Relaxed structures: P63/mmc Co(0001) on P3112 V6C5(0001)

4 cells of Co(0001) on 1 of V6C5(0001), with [1-210] along [11-20]; the film is strained by +2.9% and +2.9% in the plane and −3.2% along its normal. The learned potential PET-MAD placed the film on the substrate, for up to three pairs of terminations. DFT then relaxed up to 6 Å on each side of the interface, with the rest of the substrate held and the rest of the film rigid, and the same atoms of each slab alone.

The interface (15 C, 24 Co and 18 V atoms), relaxed in r2SCAN+rVV10:
57
Lattice="5.0746 0 0 -2.5373 4.3947 0 0 0 38.4" pbc="T T F"
C 1.678 1.011 6.789
V 3.241 0.992 7.888
V -1.624 4.042 7.886
V 0.9 2.354 7.989
C -0.002 0.986 8.997
C 2.537 2.451 8.997
C 0 3.914 8.986
V -0.956 2.45 10.148
V 1.745 4.01 10.148
V 1.753 0.875 10.234
C 3.393 0.968 11.387
C -1.685 3.898 11.387
V -0.07 0.863 12.604
V 2.672 2.443 12.593
V -0.061 4.011 12.678
C 1.692 0.977 13.771
C -0.824 2.454 13.771
C 1.673 3.896 13.771
V 3.452 1.092 14.949
V 0.906 2.336 14.864
V -1.825 3.903 14.937
C 0.003 0.99 16.145
C 2.532 2.449 16.144
V 1.816 3.91 17.348
V 1.625 1.089 17.356
V -0.908 2.344 17.401
C 3.385 0.979 18.526
C 0.825 2.462 18.517
C -1.691 3.896 18.529
V 0.049 3.952 19.563
V 0.003 0.903 19.656
V 2.451 2.471 19.659
C 1.663 3.915 20.837
Co 1.65 0.982 21.905
Co 0.407 2.997 21.921
Co 4.016 1.044 21.95
Co 3.056 3.302 21.974
Co 2.889 0.224 23.889
Co 0.358 0.304 23.898
Co -0.887 2.461 23.926
Co 1.682 2.454 23.886
Co 1.651 0.992 25.892
Co 4.171 0.991 25.897
Co 0.392 3.181 25.896
Co 2.921 3.204 25.893
Co 0.378 0.263 27.842
Co 2.916 0.263 27.842
Co -0.89 2.461 27.842
Co 1.647 2.461 27.842
Co 1.647 0.996 29.78
Co 4.184 0.996 29.78
Co 0.378 3.193 29.78
Co 2.916 3.193 29.78
Co 0.378 0.263 31.718
Co 2.916 0.263 31.718
Co -0.89 2.461 31.718
Co 1.647 2.461 31.718

The slab of P3112 V6C5(0001) alone (15 C and 18 V atoms), relaxed in r2SCAN+rVV10:
33
Lattice="5.0746 0 0 -2.5373 4.3947 0 0 0 28" pbc="T T F"
C 1.678 1.011 7.018
V 3.241 0.992 8.117
V -1.624 4.042 8.115
V 0.9 2.354 8.218
C -0.002 0.986 9.226
C 2.537 2.451 9.226
C 0 3.914 9.215
V -0.956 2.45 10.377
V 1.745 4.01 10.377
V 1.753 0.875 10.463
C 3.393 0.968 11.616
C -1.685 3.898 11.616
V -0.07 0.863 12.834
V 2.672 2.443 12.822
V -0.061 4.011 12.907
C 1.692 0.977 14
C -0.824 2.454 14
C 1.673 3.896 14
V 0.906 2.336 15.093
V 3.452 1.092 15.178
V -1.825 3.903 15.166
C 0.004 0.987 16.381
C 2.533 2.447 16.381
V 1.627 1.084 17.608
V -0.909 2.337 17.622
V 1.815 3.907 17.568
C 3.378 0.969 18.789
C 0.838 2.456 18.781
C -1.702 3.908 18.792
V 0.094 3.91 19.81
V -0.075 0.873 19.912
V 2.456 2.545 19.911
C 1.682 3.907 20.981

The strained slab of P63/mmc Co(0001) alone (24 Co atoms), relaxed in r2SCAN+rVV10:
24
Lattice="5.0746 0 0 -2.5373 4.3947 0 0 0 23.04" pbc="T T F"
Co 1.653 0.993 6.649
Co 4.19 0.993 6.649
Co 0.384 3.19 6.649
Co 2.921 3.19 6.649
Co 0.391 0.256 8.533
Co 2.929 0.256 8.533
Co -0.877 2.454 8.533
Co 1.66 2.454 8.533
Co 1.645 0.998 10.555
Co 4.182 0.998 10.555
Co 0.376 3.195 10.555
Co 2.913 3.195 10.555
Co 0.38 0.263 12.489
Co 2.917 0.263 12.489
Co -0.888 2.46 12.489
Co 1.649 2.46 12.489
Co 1.649 0.995 14.427
Co 4.186 0.995 14.427
Co 0.38 3.193 14.427
Co 2.917 3.193 14.427
Co 0.38 0.263 16.365
Co 2.917 0.263 16.365
Co -0.888 2.46 16.365
Co 1.649 2.46 16.365
